Relaxed structures: In0.25Ga0.75As/Al0.125Ga0.875As on GaAs(001)

Each layer is strained to the substrate's lattice, and an alloy is one quasirandom cell.

A superlattice of the two layers (Al4As48Ga37In7), relaxed in r2SCAN:
96
Lattice="7.9917 0 0 0 7.9917 0 0 0 34.5471" pbc="T T T"
Ga 4.046 0.003 0.74
In 7.947 0.006 0.731
Ga 4.035 3.993 0.739
Ga 7.947 3.994 0.72
As 1.989 3.998 2.05
As 2.094 0.001 2.14
As 5.995 3.985 2.236
As 5.907 0.012 2.325
In 2.007 2.024 3.711
Ga 5.975 2.016 3.733
In 2.007 5.97 3.711
Ga 5.978 5.976 3.686
As 7.901 1.999 5.235
As 4.103 5.981 5.219
As 7.88 5.992 5.2
As 4.079 2.01 5.256
Ga 4.043 4.012 6.631
Ga 7.937 4.012 6.63
Ga 4.044 7.974 6.631
Ga 7.939 7.975 6.629
As 2.006 4.082 7.96
As 1.998 7.903 7.979
As 5.992 0.001 8.111
As 5.977 3.997 8.093
In 2.02 2.008 9.508
Ga 5.977 2.012 9.506
Ga 2.02 5.979 9.487
Ga 5.982 5.983 9.501
As 7.985 5.911 10.869
As 4.108 1.991 11.049
As 7.885 2.086 10.966
As 4.017 5.995 10.954
Ga 4.046 4.015 12.413
Ga 7.929 4.023 12.407
Ga 4.062 7.968 12.429
In 7.932 7.967 12.434
As 1.989 4 13.71
As 2.099 7.99 13.816
As 5.986 4.024 13.934
As 5.901 7.973 14.04
In 2.012 2.031 15.378
Ga 5.97 2.027 15.392
In 2.013 5.963 15.384
Ga 5.968 5.971 15.434
As 4.082 2.024 16.929
As 7.897 2.001 16.888
As 4.072 5.97 16.946
As 7.907 5.992 16.903
Ga 4.03 0.003 18.312
Al 7.958 0.003 18.297
Ga 7.954 3.994 18.306
Ga 4.029 3.994 18.358
As 1.993 0.004 19.683
As 1.985 3.992 19.702
As 6.001 0.004 19.754
As 6.004 3.991 19.777
Ga 1.994 1.994 21.122
Ga 1.995 5.997 21.113
Al 5.994 1.991 21.165
Ga 5.995 5.998 21.158
As 3.985 1.998 22.547
As 0.01 5.996 22.547
As 3.984 5.994 22.543
As 0.008 1.995 22.55
Ga 3.988 -0.001 23.956
Ga 0.006 3.996 23.956
Ga 3.988 3.996 23.956
Ga 0.006 7.991 23.956
As 5.996 0 25.358
As 1.997 3.997 25.37
As 5.993 3.996 25.362
As 1.995 7.99 25.367
Ga 1.994 1.996 26.772
Ga 5.997 1.996 26.773
Ga 1.995 5.995 26.772
Ga 5.997 5.995 26.773
As 0.004 1.993 28.192
As 3.993 1.987 28.172
As 0.005 5.997 28.19
As 3.992 6.005 28.171
Ga 0.007 3.997 29.596
Ga 3.99 3.998 29.551
Al 0.008 7.989 29.608
Ga 3.991 7.99 29.601
As 5.994 0 31.002
As 2.025 3.997 30.995
As 5.97 3.992 30.961
As 2.003 7.99 31.036
Ga 2.028 2.017 32.434
Al 5.975 2.013 32.384
Ga 2.028 5.975 32.438
Ga 5.976 5.972 32.381
As 7.97 2.091 33.759
As 7.97 5.906 33.769
As 4.031 1.999 33.86
As 4.033 5.992 33.865
